Relaxed surfaces of Y2Ni2O7 (Fd-3m)

Miller indices refer to the conventional cell with roughly a = 9.8 Å. A slab's termination, or an adsorbate's site, needn't be the most stable one. Unless it was free, the lattice is the bulk crystal's, which may come from another functional.

A (110) slab (12 Ni, 42 O and 12 Y atoms), relaxed in r2SCAN with the first 22 atoms held:
66
Lattice="6.9347 0 0 0 9.8072 0 0 0 24.2924" pbc="T T F"
O 3.791 3.678 11.117
O 6.611 3.678 11.117
O 0.324 6.129 11.117
O 3.143 6.129 11.117
Y 1.734 2.452 11.441
Ni 5.201 2.452 11.441
Ni 1.734 7.355 11.441
Y 5.201 7.355 11.441
O 3.791 1.226 11.765
O 6.611 1.226 11.765
O 0.324 8.581 11.765
O 3.143 8.581 11.765
Ni 0 0 13.175
Ni 3.467 0 13.175
O 1.734 0.768 13.175
O 5.201 3.219 13.175
O 1.734 3.678 13.175
Y 0 4.904 13.175
Y 3.467 4.904 13.175
O 5.201 6.129 13.175
O 1.734 6.588 13.175
O 5.201 9.04 13.175
O 3.771 1.451 7.668
O 6.631 1.451 7.668
O 0.304 8.357 7.668
O 3.163 8.357 7.668
Y 1.734 2.732 7.977
Y 5.201 7.075 7.977
Ni 5.201 2.496 8.203
Ni 1.734 7.311 8.203
O 3.83 3.724 8.349
O 6.573 3.724 8.349
O 0.362 6.083 8.349
O 3.105 6.083 8.349
Y 0 0 9.417
Y 3.467 0 9.417
O 1.734 1.325 9.563
O 5.201 8.483 9.563
O 1.734 4.148 9.731
Ni 0 4.904 9.722
Ni 3.467 4.904 9.722
O 5.201 5.659 9.731
O 5.201 1.623 9.757
O 1.734 8.184 9.757
O 3.765 1.216 14.572
O 6.637 1.216 14.572
O 0.297 8.591 14.572
O 3.17 8.591 14.572
Ni 5.201 2.356 14.904
Ni 1.734 7.451 14.904
Y 1.734 2.437 15.04
Y 5.201 7.371 15.04
O 3.762 3.592 15.207
O 6.64 3.592 15.207
O 0.295 6.215 15.207
O 3.172 6.215 15.207
Ni 0 4.904 16.383
Ni 3.467 4.904 16.383
Y 0 0 16.533
Y 3.467 0 16.533
O 5.201 1.579 16.584
O 1.734 8.228 16.584
O 1.734 4.474 16.715
O 5.201 5.333 16.715
O 1.734 1.268 16.818
O 5.201 8.539 16.818

A (331) slab (20 Ni, 70 O and 20 Y atoms), relaxed in r2SCAN with the first 40 atoms held:
110
Lattice="6.9347 0 0 3.4674 15.1139 0 0 0 26.1291" pbc="T T F"
Y 3.467 5.568 11.201
Y 6.935 5.568 11.201
O 3.791 11.858 11.167
O 6.611 11.858 11.167
Ni 5.201 13.125 11.201
Y 8.668 13.125 11.201
O 3.791 14.393 11.235
O 6.611 14.393 11.235
O 1.734 4.375 11.482
O 5.201 3.929 11.587
O 3.143 9.471 11.729
O 7.259 9.471 11.729
O 1.734 1.543 12.15
Ni 3.467 0.795 12.326
Ni 6.935 0.795 12.326
Y 5.201 8.352 12.326
Ni 8.668 8.352 12.326
O 5.201 0.048 12.502
O 3.143 7.234 12.923
O 7.259 7.234 12.923
O 5.201 12.776 13.065
O 8.668 12.33 13.17
O 3.791 2.312 13.417
O 6.611 2.312 13.417
Y 1.734 3.58 13.451
Ni 5.201 3.58 13.451
O 3.791 4.847 13.485
O 6.611 4.847 13.485
Y 3.467 11.137 13.451
Y 6.935 11.137 13.451
O 5.201 9.943 13.732
O 8.668 9.497 13.837
O 3.791 15.04 13.979
O 6.611 15.04 13.979
O 5.201 7.111 14.4
Ni 3.467 6.364 14.576
Ni 6.935 6.364 14.576
Ni 5.201 13.921 14.576
Y 8.668 13.921 14.576
O 1.734 5.617 14.752
O 5.201 5.424 7.659
O 1.734 4.332 7.907
Y 8.668 11.832 7.989
Ni 3.472 4.905 8.074
Ni 6.93 4.905 8.074
O 3.657 11.185 8.389
O 6.745 11.185 8.389
O 1.734 1.134 8.519
Ni 5.201 11.94 8.461
O 5.201 1.481 8.657
Y 5.201 7.681 8.829
O 3.167 6.494 8.865
O 7.235 6.494 8.865
O 8.668 13.732 8.887
O 3.102 8.852 9.018
O 7.3 8.852 9.018
Y 3.495 0.14 9.144
Y 6.907 0.14 9.144
Ni 8.668 7.663 9.124
O 5.201 13.489 9.278
O 3.78 3.843 9.502
O 6.622 3.843 9.502
Y 1.734 2.831 9.901
O 8.668 11.047 10.018
Ni 5.201 2.732 10.118
Ni 3.45 10.301 10.111
Ni 6.952 10.301 10.111
O 5.201 9.578 10.178
O 3.745 1.697 10.71
O 6.658 1.697 10.71
O 5.201 6.819 10.745
O 1.734 7.171 10.875
O 3.813 12.802 15.132
O 6.589 12.802 15.132
O 5.201 3.215 15.284
O 1.734 2.791 15.458
O 3.178 7.89 15.631
O 7.224 7.89 15.631
Ni 8.668 9.094 15.701
O 3.134 10.408 15.711
O 7.268 10.408 15.711
Y 3.499 1.666 15.914
Y 6.903 1.666 15.914
Y 5.201 9.266 15.889
O 5.201 15.074 16.013
O 5.201 0.32 16.116
O 3.749 5.516 16.179
O 6.653 5.516 16.179
O 8.668 12.715 16.54
Ni 3.458 11.962 16.74
Ni 6.944 11.962 16.74
Ni 5.201 4.432 16.771
Y 1.734 4.393 16.979
O 5.201 11.271 16.978
O 3.786 3.369 17.36
O 6.616 3.369 17.36
O 8.668 8.697 17.489
Ni 5.201 14.593 17.724
Y 3.472 7.109 17.81
Y 6.931 7.109 17.81
O 5.201 8.398 17.848
O 3.786 13.375 17.841
O 6.616 13.375 17.841
O 0.321 0.629 17.984
O 3.147 0.629 17.984
Y 8.668 14.494 18
O 5.201 5.61 18.196
O 1.734 5.98 18.423
O 8.038 11.114 18.356
O 9.299 11.114 18.356

A (211) slab (24 Ni, 84 O and 24 Y atoms), relaxed in r2SCAN:
132
Lattice="6.9347 0 0 0 16.9865 0 0 0 27.3113" pbc="T T F"
O 0.368 5.737 7.561
O 3.091 5.962 7.583
O 1.757 3.411 7.832
O 0.589 2.764 8.026
Y 6.345 0.492 8.146
O 4.836 7.667 8.304
O 1.191 16.391 8.336
O 1.742 12.188 8.408
Y 5.356 5.438 8.46
Ni 3.113 7.515 8.488
O 5.212 12.368 8.463
Ni 1.729 5.155 8.567
Y 1.696 14.274 8.781
O 5.294 3.122 9.111
Ni 5.231 14.058 9.079
O 5.25 15.89 9.119
O 3.082 9.098 9.4
O 0.359 9.099 9.489
Y 0.072 11.345 9.536
O 3.268 4.583 9.578
Y 3.442 11.435 9.568
O 0.415 4.657 9.746
O 3.938 1.007 9.814
O 2.032 6.84 9.813
O 3.59 13.842 9.77
O 6.817 13.764 9.831
Ni 3.63 2.825 9.874
Ni 0.076 2.883 9.872
O 6.695 1.03 10.096
O 1.849 2.403 10.4
Y 1.914 0.102 10.468
O 5.285 6.279 10.508
Y 5.368 8.475 10.452
Ni 1.746 8.636 10.647
O 5.2 10.626 10.57
Ni 5.221 16.962 10.743
O 1.759 10.431 11.016
O 1.753 14.714 11.068
O 3.81 16.036 11.465
O 6.619 15.996 11.506
O 3.877 3.302 11.599
O 6.656 3.277 11.646
Y 3.478 5.765 11.574
Ni 3.46 14.187 11.636
Ni 0.047 14.17 11.661
Y 6.841 5.645 11.825
O 0.412 7.984 11.825
O 3.195 8.066 11.801
O 0.366 12.298 11.799
O 3.148 12.33 11.787
O 5.226 13.664 12.189
O 5.205 0.969 12.363
O 1.786 0.691 12.561
O 1.785 5.009 12.647
Y 5.279 11.242 12.607
Ni 1.758 11.333 12.619
Y 1.784 2.847 12.737
Ni 5.245 2.828 12.753
O 5.271 8.894 12.984
O 5.184 4.697 13.085
O 3.197 10.356 13.392
O 0.328 14.591 13.437
O 3.202 14.608 13.413
O 0.378 10.334 13.464
Ni 3.53 8.502 13.639
Y 0.03 16.981 13.61
Y 3.497 0.006 13.701
Ni 0.062 8.484 13.673
O 3.846 6.653 13.847
O 3.796 2.395 13.875
O 6.67 2.379 13.899
O 6.664 6.631 13.92
O 1.717 12.29 14.226
O 1.804 8.093 14.327
Y 5.251 14.139 14.574
Ni 1.778 14.158 14.558
Y 1.812 5.744 14.704
Ni 5.225 5.653 14.692
O 5.253 11.978 14.664
O 5.254 16.296 14.751
O 1.737 16.018 14.949
O 1.759 3.323 15.122
O 3.833 4.689 15.512
O 6.615 4.656 15.524
O 6.662 8.92 15.51
O 3.879 9.003 15.487
Y 3.374 11.342 15.486
Ni 3.515 2.816 15.65
Ni 6.928 2.8 15.675
Y 0.011 11.221 15.737
O 0.409 13.684 15.712
O 3.188 13.71 15.665
O 0.342 0.951 15.846
O 3.151 0.99 15.806
O 5.221 2.273 16.243
O 5.226 6.556 16.295
Ni 1.753 0.025 16.569
O 1.733 6.36 16.741
Ni 5.214 8.351 16.665
O 1.818 10.708 16.803
Y 5.381 16.884 16.844
Y 1.901 8.512 16.859
O 5.316 14.583 16.911
O 3.228 15.956 17.215
Ni 3.544 14.103 17.439
Ni 0.162 14.161 17.437
O 0.123 3.144 17.541
O 3.349 3.223 17.481
O 5.5 10.147 17.498
O 0.471 15.979 17.498
O 3.883 12.329 17.565
Y 6.909 5.552 17.743
O 6.736 12.404 17.733
Y 3.539 5.642 17.775
O 3.826 7.888 17.823
O 6.549 7.888 17.911
O 1.782 1.097 18.192
Ni 1.763 2.929 18.232
O 1.827 13.865 18.2
Y 5.163 2.712 18.53
Ni 5.196 11.832 18.744
O 1.745 4.619 18.848
Ni 6.58 9.471 18.824
O 5.209 4.799 18.903
Y 1.889 11.548 18.851
O 4.658 0.595 18.975
O 1.368 9.32 19.007
Y 2.878 16.495 19.165
O 4.056 14.223 19.286
O 5.224 13.576 19.48
O 6.558 11.024 19.728
O 3.836 11.249 19.751
